Relaxed structures from a DFT study of these cases:
- an O vacancy near the interface of amorphous HfO2 on amorphous InGaZnO4
- an O vacancy with Mg in place of Hf beside it near the interface of amorphous HfO2 on amorphous InGaZnO4

They can include metastable forms and reference structures, such as a clean host or a free molecule. Learned potentials proposed many of the starting structures, and made any amorphous part.

A periodic cell (Ga20Hf39In20MgO159Zn20), relaxed in r2SCAN:
259
Lattice="11 0 0 0 11 0 0 0 26.3517" pbc="T T T"
O 7.897 1.093 0.042
O 6.027 8.419 0.13
In 1.688 9.341 0.282
O 4.35 5.717 0.417
O 5.175 0.11 0.452
Ga 0.795 4.337 0.718
O 3.412 8.292 0.655
O 10.304 5.58 0.839
In 9.574 2.092 0.95
Zn 5.185 2.046 1.014
O 0.16 7.948 1.165
O 7.606 9.826 1.529
Zn 6.877 7.439 1.618
O 7.119 5.402 1.677
In 4.846 9.585 1.818
In 1.85 1.069 1.912
In 9.64 9.498 1.914
O 0.695 10.3 1.889
O 0.651 2.817 1.961
O 1.767 5.361 2.008
Zn 7.235 0.623 2.103
O 3.605 2.21 2.225
Ga 8.942 5.508 2.193
In 3.588 6.596 2.159
O 6.576 2.431 2.349
O 8.685 7.432 2.324
O 9.175 3.673 2.626
Ga 0.62 6.794 2.552
O 9.212 0.88 2.722
O 5.261 7.751 2.819
O 3.193 10.519 2.751
Zn 2.943 3.834 2.958
Zn 6.159 4.201 2.965
O 1.99 7.844 3.135
O 5.8 10.871 3.409
O 4.485 4.949 3.492
O 10.389 5.932 3.648
Ga 1.696 9.658 3.564
Zn 4.204 0.988 3.739
In 0.022 3.83 3.788
Zn 8.153 2.429 3.874
O 10.167 9.234 3.969
O 1.175 0.602 4.12
O 1.903 3.964 4.603
O 7.479 5.938 4.566
In 8.966 7.553 4.583
In 10.155 0.286 4.653
In 5.587 7.066 4.79
Ga 6.713 10.306 4.887
O 6.735 3.188 5.019
O 7.111 8.563 5.015
O 3.484 6.665 5.121
O 10.081 2.633 5.191
O 8.111 0.555 5.263
O 2.294 9.519 5.33
O 3.679 1.821 5.425
In 3.5 4.648 5.723
Ga 7.15 4.728 5.919
In 2.007 0.543 6.126
Zn 5.418 2.056 6.108
Ga 2.867 8.01 6.163
O 5.788 0.015 6.322
O 5.471 5.387 6.411
O 10.971 10.634 6.546
O 9.725 7.483 6.564
O 4.661 8.354 6.75
Ga 10.564 3.099 6.924
Ga 7.787 0.93 7.082
Zn 0.127 8.74 7.068
O 8.269 4.837 7.363
O 0.932 1.915 7.517
O 10.969 4.811 7.46
O 1.683 7.533 7.469
Ga 4.724 10.04 7.506
O 6.534 2.172 7.686
O 9.216 2.12 7.787
O 3.019 4.327 7.803
Ga 9.601 6.102 7.756
Zn 5.386 6.841 7.754
O 2.977 10.564 7.793
O 8.482 10.573 8.088
Zn 1.589 5.698 8.179
In 10.419 0.427 8.496
O 7.052 7.173 8.667
Zn 2.156 2.662 8.757
In 7.822 3.432 8.927
O 0.354 9.554 9.042
O 5.767 10.306 8.976
In 7.484 9.092 9.133
O 4.058 2.334 9.214
O 4.391 6.174 9.281
Zn 5.673 1.22 9.394
Ga 4.357 4.24 9.357
Ga 2.226 9.765 9.39
O 10.017 6.836 9.452
O 3.775 8.764 9.774
O 6.178 4.339 9.958
O 1.828 5.797 10.138
O 7.244 1.914 10.344
O 9.206 4.123 10.295
Ga 3.117 7.104 10.445
O 2.26 0.24 10.467
O 10.135 1.055 10.541
In 6.199 6.436 10.537
Ga 10.71 8.382 10.477
O 1.321 2.825 10.585
O 8.976 9.418 10.623
O 1.599 8.315 10.933
Ga 9.534 5.828 11.015
Ga 4.793 9.738 11.049
O 3.675 3.996 11.138
O 6.305 8.63 11.115
O 5.138 0.506 11.292
In 3.467 1.761 11.291
In 8.28 0.461 11.351
Ga 1.654 4.451 11.372
Zn 0.74 0.487 11.542
In 10.146 2.897 11.734
O 7.874 6.299 11.685
Zn 6.79 3.215 11.85
O 4.367 6.622 11.901
O 10.887 4.872 12.128
O 10.151 7.471 12.079
In 8.171 8.426 12.356
O 3.742 9.264 12.676
O 0.44 9.931 12.666
O 8.324 2.259 12.794
Ga 4.089 4.947 12.758
Ga 1.839 8.724 12.807
O 0.392 1.806 13.119
O 5.672 4.054 13.152
O 2.326 4.163 13.178
O 8.011 10.577 13.153
O 3.171 1.165 13.345
Zn 5.143 7.87 13.354
Mg 10.977 6.304 13.503
O 1.812 6.99 13.528
O 6.951 7.994 13.899
Zn 10.943 10.978 14.114
Hf 2.016 2.503 14.227
Zn 3.486 10.444 14.291
O 4.244 5.722 14.541
Hf 7.892 1.073 14.623
O 1.997 9.084 14.895
O 9.682 6.073 14.959
Zn 8.011 7.095 15.123
O 6.283 2.423 15.197
Hf 5.512 4.305 15.292
Hf 2.899 7.138 15.271
O 4.627 8.261 15.256
O 9.534 0.228 15.371
O 9.098 2.685 15.561
O 1.153 0.439 15.67
O 3.595 2.99 15.662
O 0.875 2.965 15.802
O 7.128 5.413 15.782
O 6.634 10.98 15.829
O 4.125 10.749 16.071
Hf 9.105 4.561 16.159
O 1.914 5.607 16.202
Hf 5.03 1.44 16.487
Hf 10.584 1.54 16.634
Hf 5.745 9.259 16.6
O 7.576 8.238 16.708
Hf 1.217 9.723 16.771
O 10.753 8.127 17.087
O 2.433 7.942 17.194
Hf 2.135 3.591 17.302
O 5.354 4.321 17.362
O 10.791 4.577 17.372
Hf 0.887 6.529 17.724
O 5.136 7.512 17.831
O 10.56 10.663 17.791
O 8.272 4.687 17.953
O 6.06 1.558 18.139
Hf 6.598 6.092 18.097
Hf 9.014 8.784 18.105
O 9.422 2.082 18.216
O 3.589 2.323 18.17
O 2.369 10.35 18.227
O 1.105 2.135 18.321
O 5.195 9.957 18.539
O 8.007 10.434 18.613
O 2.163 5.127 18.748
Hf 3.599 8.582 18.987
O 8.078 7.219 19.073
Hf 5.251 3.275 19.204
Hf 9.873 3.913 19.212
O 10.625 6.043 19.352
Hf 9.614 0.535 19.54
Hf 2.59 0.93 19.559
O 1.625 7.732 19.602
O 5.78 5.347 19.706
Hf 6.329 0.259 19.794
O 9.989 8.77 19.943
O 4.556 1.317 20.333
O 6.851 2.594 20.25
O 0.459 0.196 20.485
O 8.636 4.832 20.465
Hf 1.375 5.73 20.544
O 2.974 9.98 20.548
O 4.239 7.644 20.637
O 9.692 2.283 20.674
O 0.435 4.014 20.746
O 4.117 3.867 20.798
Hf 9.235 6.759 20.828
O 8.132 0.205 20.942
Hf 0.747 9.164 21.008
O 2.238 1.986 21.311
O 5.981 9.948 21.462
Hf 4.653 5.763 21.605
Hf 7.607 3.627 21.769
O 0.14 7.016 21.772
Hf 0.344 2.217 21.854
O 7.908 7.845 21.854
O 2.564 6.007 22.08
Hf 4.143 9.266 22.239
Hf 4.113 2.366 22.313
O 6.482 5.247 22.267
Hf 7.889 9.799 22.396
O 10.097 9.566 22.527
O 2.04 8.749 22.556
O 4.025 0.263 22.821
O 8.896 5.557 22.82
O 6.161 2.486 22.887
O 5.05 7.421 23.075
O 8.785 2.821 23.223
O 4.124 4.31 23.215
O 0.595 0.802 23.43
O 0.418 3.389 23.504
Hf 1.494 7.052 23.508
Hf 7.234 6.735 23.559
O 8.514 0.103 24.007
O 7.222 8.781 24.112
O 3.224 2.138 24.28
Hf 9.673 4.417 24.325
Hf 10.393 10.41 24.37
Hf 7.332 1.996 24.538
O 3.938 9.299 24.48
O 6.113 0.325 24.557
O 0.067 6.032 24.584
O 2.909 6.391 24.732
Hf 4.113 0.268 24.868
O 5.867 5.884 24.876
O 0.612 8.632 24.901
Hf 1.172 2.065 24.984
Hf 3.934 4.363 25.179
O 8.475 6.415 25.212
Hf 4.564 7.452 25.298
O 8.122 3.693 25.465
O 5.48 3.096 25.754
Hf 7.26 10.044 25.796
O 10.801 0.769 25.909
O 10.666 3.307 25.911
Hf 10.126 7.271 25.874
O 9.286 9.251 25.904
O 2.186 3.706 26.004
O 2.37 0.398 26.119
Zn 6.723 4.784 26.254

A periodic cell (Ga20Hf39In20MgO159Zn20), relaxed in r2SCAN:
259
Lattice="11 0 0 0 11 0 0 0 26.3517" pbc="T T T"
O 7.903 1.116 0.04
O 6.027 8.432 0.141
In 1.693 9.361 0.275
O 5.196 0.115 0.447
O 4.353 5.723 0.416
Ga 0.789 4.35 0.712
O 3.412 8.304 0.651
O 10.303 5.591 0.83
Zn 5.194 2.052 1.004
In 9.587 2.091 0.95
O 0.167 7.956 1.166
O 7.614 9.84 1.532
Zn 6.876 7.438 1.614
O 7.123 5.406 1.662
In 4.858 9.588 1.812
In 1.857 1.076 1.897
In 9.646 9.498 1.913
O 0.7 10.308 1.889
O 0.654 2.822 1.954
O 1.767 5.369 2.006
Zn 7.241 0.629 2.114
In 3.588 6.608 2.147
O 3.612 2.216 2.219
Ga 8.945 5.51 2.184
O 8.685 7.432 2.317
O 6.574 2.431 2.35
O 9.181 3.679 2.623
Ga 0.624 6.804 2.555
O 9.218 0.891 2.733
O 3.204 10.53 2.734
O 5.26 7.75 2.821
Zn 2.946 3.848 2.931
Zn 6.169 4.205 2.942
O 1.998 7.848 3.14
O 5.804 10.864 3.417
O 4.499 4.943 3.495
O 10.395 5.934 3.646
Ga 1.727 9.664 3.565
Zn 4.213 0.997 3.73
In 0.028 3.83 3.787
Zn 8.172 2.424 3.872
O 10.159 9.22 3.968
O 1.187 0.574 4.131
O 7.484 5.904 4.531
O 1.915 3.946 4.586
In 8.965 7.535 4.577
In 10.164 0.266 4.657
In 5.583 7.03 4.783
Ga 6.708 10.267 4.886
O 6.752 3.14 5.034
O 7.104 8.523 5.021
O 3.484 6.638 5.127
O 10.091 2.608 5.177
O 8.118 0.494 5.269
O 2.366 9.511 5.324
O 3.692 1.807 5.432
In 3.526 4.609 5.699
Ga 7.162 4.702 5.891
In 2.028 0.508 6.131
Zn 5.434 2.01 6.114
Ga 2.886 7.987 6.171
O 5.792 10.962 6.338
O 5.493 5.372 6.403
O 10.991 10.585 6.55
O 9.717 7.451 6.565
O 4.676 8.302 6.788
Ga 10.568 3.061 6.917
Ga 7.79 0.861 7.08
Zn 0.124 8.698 7.073
O 8.294 4.799 7.322
O 10.996 4.783 7.414
O 0.94 1.875 7.507
O 1.685 7.506 7.462
Ga 4.735 9.992 7.531
O 6.541 2.099 7.696
Ga 9.622 6.052 7.74
O 9.222 2.055 7.755
O 3.049 4.271 7.781
Zn 5.419 6.788 7.789
O 2.986 10.53 7.82
Zn 1.623 5.652 8.134
O 8.485 10.511 8.1
In 10.42 0.38 8.489
Zn 2.189 2.594 8.733
O 7.07 7.105 8.763
In 7.829 3.398 8.879
O 5.777 10.239 9.011
O 0.343 9.502 9.065
O 4.07 2.276 9.229
In 7.507 9.04 9.171
Ga 4.364 4.204 9.331
O 4.381 6.144 9.288
Zn 5.696 1.18 9.414
Ga 2.217 9.718 9.399
O 9.94 6.803 9.457
O 6.182 4.348 9.842
O 3.754 8.712 9.801
O 9.373 4.027 10.102
O 1.819 5.747 10.092
O 7.22 1.982 10.361
Ga 3.104 7.045 10.441
O 2.288 0.14 10.542
O 10.127 0.992 10.532
Ga 10.666 8.331 10.506
O 1.351 2.732 10.557
In 6.208 6.367 10.606
O 8.969 9.435 10.678
Ga 9.532 5.689 10.962
O 1.55 8.231 10.967
Ga 4.811 9.667 11.05
O 3.674 3.964 11.117
O 6.349 8.534 11.157
O 5.181 0.43 11.301
In 3.503 1.7 11.306
Ga 1.697 4.371 11.303
In 8.229 0.54 11.36
Zn 0.722 0.395 11.539
In 10.204 2.841 11.668
O 7.806 5.528 11.813
Zn 6.953 3.44 11.855
O 4.367 6.568 11.898
O 10.934 4.817 12.019
O 9.947 7.345 12.044
In 8.197 8.639 12.494
O 3.761 9.216 12.673
O 0.35 9.829 12.663
O 8.374 2.269 12.79
Ga 4.048 4.904 12.768
Ga 1.847 8.711 12.817
O 0.397 1.734 13.087
O 5.62 4.006 13.139
O 2.302 4.099 13.158
O 7.901 10.618 13.156
O 3.182 1.133 13.353
Mg 0.065 6.216 13.391
Zn 5.167 7.796 13.37
O 1.841 6.968 13.516
Zn 7.917 5.949 13.774
O 7.028 7.633 13.769
Zn 10.931 10.948 14.104
Hf 1.985 2.446 14.238
Zn 3.53 10.409 14.279
O 4.22 5.7 14.542
O 9.713 5.762 14.648
Hf 7.837 1.081 14.674
O 1.99 9.083 14.862
O 6.16 2.32 15.184
O 4.662 8.248 15.227
O 9.509 0.198 15.346
Hf 5.464 4.234 15.278
Hf 2.906 7.144 15.275
O 7.238 5.078 15.384
O 1.143 0.454 15.637
O 9.014 2.62 15.608
O 3.525 2.957 15.688
O 0.795 2.976 15.771
O 6.63 10.92 15.864
Hf 9.133 4.535 16.086
O 4.07 10.709 16.086
O 1.9 5.635 16.203
Hf 4.946 1.396 16.527
Hf 10.548 1.52 16.625
Hf 5.743 9.213 16.649
Hf 1.204 9.742 16.76
O 7.435 8.124 16.912
O 10.723 8.144 17.083
O 2.4 7.983 17.175
Hf 2.062 3.619 17.291
O 5.438 4.441 17.33
O 10.823 4.602 17.39
Hf 0.877 6.568 17.733
O 10.552 10.695 17.78
O 8.27 4.889 17.85
O 5.008 7.546 17.868
O 6.041 1.604 18.133
Hf 6.624 6.247 18.134
Hf 8.968 8.786 18.114
O 9.414 2.134 18.213
O 3.58 2.395 18.182
O 2.335 10.383 18.231
O 1.094 2.13 18.298
O 5.174 10.007 18.559
O 8.004 10.471 18.611
O 2.157 5.152 18.749
Hf 3.559 8.623 18.997
Hf 5.258 3.362 19.168
Hf 9.854 3.973 19.197
O 8.055 7.288 19.207
O 10.61 6.089 19.361
Hf 9.596 0.572 19.538
Hf 2.575 0.972 19.567
O 1.619 7.753 19.599
O 5.766 5.447 19.715
Hf 6.308 0.304 19.791
O 9.997 8.823 19.939
O 6.836 2.659 20.227
O 4.544 1.347 20.337
O 8.596 4.873 20.427
O 0.436 0.254 20.497
Hf 1.373 5.758 20.539
O 2.932 10.032 20.562
O 9.658 2.333 20.672
O 0.407 4.046 20.718
O 4.22 7.71 20.662
O 4.137 3.908 20.783
O 8.118 0.245 20.945
Hf 9.24 6.777 20.868
Hf 0.728 9.214 21.019
O 2.225 2.043 21.306
O 5.975 9.983 21.472
Hf 4.663 5.806 21.596
Hf 0.321 2.251 21.846
Hf 7.617 3.652 21.761
O 0.15 7.045 21.782
O 7.929 7.883 21.894
O 2.567 6.028 22.072
Hf 4.131 9.296 22.24
Hf 4.116 2.401 22.295
O 6.489 5.275 22.268
Hf 7.868 9.838 22.403
O 10.108 9.6 22.526
O 2.037 8.778 22.565
O 4.016 0.298 22.82
O 8.906 5.567 22.797
O 6.172 2.51 22.874
O 5.056 7.449 23.077
O 8.799 2.84 23.219
O 4.13 4.335 23.203
O 0.586 0.834 23.423
O 0.422 3.423 23.496
Hf 1.5 7.074 23.502
Hf 7.232 6.761 23.561
O 8.518 0.128 24.009
O 7.206 8.811 24.125
O 3.226 2.174 24.277
Hf 9.674 4.443 24.325
Hf 10.395 10.432 24.37
O 6.118 0.352 24.549
Hf 7.341 2.018 24.528
O 3.944 9.327 24.481
O 0.073 6.054 24.582
O 2.916 6.409 24.729
Hf 4.119 0.3 24.859
O 5.867 5.908 24.877
O 0.613 8.653 24.903
Hf 1.174 2.091 24.971
Hf 3.928 4.379 25.166
O 8.487 6.43 25.192
Hf 4.566 7.474 25.291
O 8.113 3.721 25.448
O 5.475 3.11 25.749
Hf 7.255 10.069 25.8
O 10.815 0.783 25.91
O 10.66 3.319 25.903
Hf 10.132 7.291 25.871
O 9.286 9.268 25.903
O 2.181 3.73 25.999
O 2.381 0.42 26.115
Zn 6.707 4.792 26.245

A periodic cell (Ga20Hf39In20MgO159Zn20), relaxed in r2SCAN:
259
Lattice="11 0 0 0 11 0 0 0 26.3517" pbc="T T T"
O 7.899 1.108 0.031
O 6.031 8.422 0.141
In 1.695 9.35 0.272
O 5.191 0.106 0.442
O 4.342 5.722 0.418
Ga 0.799 4.348 0.716
O 3.413 8.293 0.659
O 10.307 5.589 0.832
In 9.578 2.103 0.946
Zn 5.2 2.045 1.007
O 0.167 7.957 1.16
O 7.619 9.838 1.527
Zn 6.886 7.443 1.629
O 7.125 5.406 1.684
In 4.863 9.584 1.816
In 1.86 1.074 1.901
In 9.653 9.508 1.918
O 0.708 10.305 1.883
O 0.661 2.825 1.956
O 1.772 5.368 2.013
Zn 7.252 0.63 2.114
O 3.618 2.21 2.216
Ga 8.952 5.512 2.191
In 3.604 6.596 2.181
O 6.592 2.434 2.336
O 8.696 7.438 2.324
Ga 0.63 6.806 2.549
O 9.189 3.679 2.631
O 9.233 0.883 2.716
O 3.212 10.525 2.736
O 5.276 7.756 2.833
Zn 2.957 3.829 2.96
Zn 6.173 4.195 2.975
O 1.996 7.853 3.144
O 5.817 10.872 3.414
O 4.495 4.938 3.492
O 10.402 5.939 3.647
Ga 1.733 9.668 3.571
Zn 4.219 0.991 3.733
In 0.043 3.842 3.792
Zn 8.18 2.43 3.886
O 10.178 9.235 3.974
O 1.207 0.585 4.121
O 1.927 3.964 4.61
O 7.494 5.941 4.567
In 8.987 7.548 4.587
In 10.183 0.291 4.652
In 5.621 7.084 4.818
Ga 6.74 10.312 4.886
O 6.74 3.187 5.01
O 7.143 8.571 5.024
O 3.524 6.682 5.097
O 10.11 2.624 5.185
O 8.134 0.562 5.26
O 2.38 9.528 5.334
O 3.709 1.805 5.431
In 3.519 4.674 5.728
Ga 7.159 4.725 5.914
In 2.053 0.529 6.135
Zn 5.446 2.042 6.118
Ga 2.919 8.006 6.171
O 5.822 10.996 6.337
O 5.495 5.401 6.429
O 0.016 10.611 6.529
O 9.741 7.454 6.573
O 4.704 8.314 6.806
Ga 10.594 3.075 6.928
Zn 0.165 8.71 7.011
Ga 7.818 0.902 7.093
O 8.33 4.785 7.316
O 0.041 4.788 7.443
O 1.701 7.498 7.423
O 0.971 1.89 7.505
Ga 4.785 10.014 7.532
O 6.567 2.15 7.693
Ga 9.652 6.043 7.739
O 9.256 2.073 7.784
O 3.063 4.366 7.82
O 3.045 10.572 7.834
Zn 5.409 6.793 7.85
O 8.519 10.517 8.056
Zn 1.639 5.717 8.238
In 10.454 0.37 8.485
Zn 2.19 2.706 8.703
O 7.114 7.085 8.733
In 7.878 3.445 8.919
O 0.428 9.473 8.976
O 5.83 10.253 9.005
In 7.552 9.028 9.139
O 4.061 2.368 9.25
Zn 5.694 1.242 9.392
Ga 4.386 4.272 9.422
O 4.405 6.197 9.39
Ga 2.273 9.778 9.403
O 10.002 6.72 9.467
O 6.22 4.386 9.912
O 3.749 8.757 9.892
O 9.442 4.036 10.159
O 1.838 5.861 10.216
O 7.246 2.02 10.346
Ga 10.692 8.276 10.322
O 2.116 0.187 10.538
O 10.136 0.918 10.537
O 1.366 2.817 10.532
Ga 3.155 7.131 10.634
O 9.074 9.387 10.576
In 6.305 6.41 10.651
Ga 9.679 5.661 11.111
O 1.475 8.349 11.113
O 6.512 8.551 11.103
Ga 4.963 9.698 11.07
O 5.14 0.515 11.188
O 3.648 4 11.207
In 8.208 0.573 11.348
In 3.406 1.686 11.265
Ga 1.709 4.417 11.367
Zn 0.597 0.073 11.617
In 10.31 2.761 11.625
Zn 7.04 3.492 11.894
O 7.91 5.544 11.87
O 4.462 6.567 11.995
O 10.143 7.348 12.026
O 10.983 4.71 12.192
In 8.485 8.716 12.507
O 4.232 9.225 12.705
O 8.413 2.253 12.8
Ga 4.093 4.899 12.82
O 10.785 9.704 12.817
Ga 0.901 8.193 12.912
O 0.423 1.57 13.056
O 7.831 10.638 13.119
O 5.668 4.003 13.174
O 3.214 1.021 13.297
O 2.243 3.965 13.282
Zn 5.45 7.914 13.389
O 1.78 6.707 13.502
Zn 8.148 6 13.809
O 7.297 7.699 13.783
Mg 0.676 5.176 14.118
Zn 3.504 10.226 14.132
Zn 10.812 10.99 14.166
Hf 2.013 2.217 14.277
O 4.124 5.559 14.624
Hf 7.781 1.052 14.659
O 9.861 5.606 14.736
O 1.803 8.947 14.726
O 6.116 2.272 15.198
Hf 2.887 7.143 15.201
O 4.684 8.123 15.234
Hf 5.496 4.203 15.29
O 9.402 0.158 15.422
O 7.246 5.107 15.359
O 1.117 0.438 15.612
O 8.95 2.574 15.62
O 3.471 2.812 15.729
O 0.723 2.983 15.682
O 6.532 10.878 15.846
O 1.691 5.62 16.015
O 3.95 10.604 16
Hf 9.055 4.47 16.127
Hf 4.896 1.27 16.485
Hf 10.495 1.505 16.64
Hf 5.7 9.15 16.644
Hf 1.182 9.704 16.725
O 7.396 8.087 16.927
O 2.363 7.923 17.104
O 10.684 8.135 17.069
Hf 2.003 3.553 17.269
O 5.436 4.438 17.337
O 10.786 4.521 17.409
Hf 0.803 6.522 17.658
O 10.544 10.671 17.765
O 8.227 4.86 17.899
O 4.973 7.52 17.897
O 5.965 1.576 18.107
Hf 8.939 8.77 18.111
O 1.041 2.066 18.213
O 9.372 2.099 18.23
O 3.506 2.395 18.24
Hf 6.6 6.228 18.161
O 2.3 10.333 18.213
O 5.127 10.006 18.519
O 2.132 5.159 18.642
O 7.979 10.457 18.596
Hf 3.526 8.589 18.991
Hf 5.217 3.333 19.148
Hf 9.825 3.941 19.217
O 8.043 7.274 19.218
O 10.582 6.078 19.332
Hf 9.585 0.528 19.547
Hf 2.558 0.921 19.573
O 1.6 7.739 19.564
O 5.747 5.426 19.736
Hf 6.284 0.293 19.772
O 9.979 8.85 19.925
O 6.808 2.62 20.203
O 4.523 1.309 20.341
O 0.445 0.239 20.48
O 8.591 4.849 20.462
Hf 1.372 5.76 20.48
O 2.92 10.009 20.551
O 9.656 2.301 20.68
O 0.422 4.027 20.665
O 4.191 7.689 20.661
O 4.122 3.885 20.782
O 8.096 0.229 20.934
Hf 9.227 6.757 20.879
Hf 0.713 9.198 21.011
O 2.214 2.023 21.29
O 5.959 9.964 21.456
Hf 4.649 5.783 21.606
O 0.147 7.03 21.745
Hf 0.32 2.245 21.843
Hf 7.569 3.618 21.751
O 7.917 7.877 21.89
O 2.54 5.995 22.042
Hf 4.123 9.272 22.24
Hf 4.098 2.379 22.292
O 6.482 5.254 22.28
Hf 7.85 9.829 22.398
O 10.106 9.591 22.513
O 2.03 8.752 22.551
O 3.998 0.274 22.817
O 8.909 5.598 22.81
O 6.143 2.485 22.865
O 5.048 7.433 23.073
O 8.755 2.855 23.222
O 4.119 4.323 23.202
O 0.578 0.831 23.412
O 0.399 3.42 23.483
Hf 1.493 7.047 23.486
Hf 7.225 6.754 23.566
O 8.51 0.118 23.997
O 7.194 8.803 24.119
O 3.216 2.158 24.267
Hf 9.658 4.443 24.327
Hf 10.386 10.425 24.363
O 6.109 0.342 24.544
Hf 7.314 2.022 24.544
O 3.934 9.31 24.482
O 0.064 6.049 24.576
O 2.914 6.396 24.712
Hf 4.109 0.284 24.857
O 5.86 5.894 24.882
O 0.61 8.644 24.894
Hf 1.165 2.085 24.968
Hf 3.933 4.373 25.167
O 8.477 6.422 25.205
Hf 4.558 7.463 25.307
O 8.117 3.712 25.475
O 5.483 3.095 25.737
Hf 7.252 10.062 25.798
O 10.804 0.782 25.897
O 10.665 3.322 25.9
Hf 10.13 7.289 25.87
O 9.281 9.262 25.891
O 2.182 3.723 25.99
O 2.372 0.415 26.109
Zn 6.715 4.801 26.262
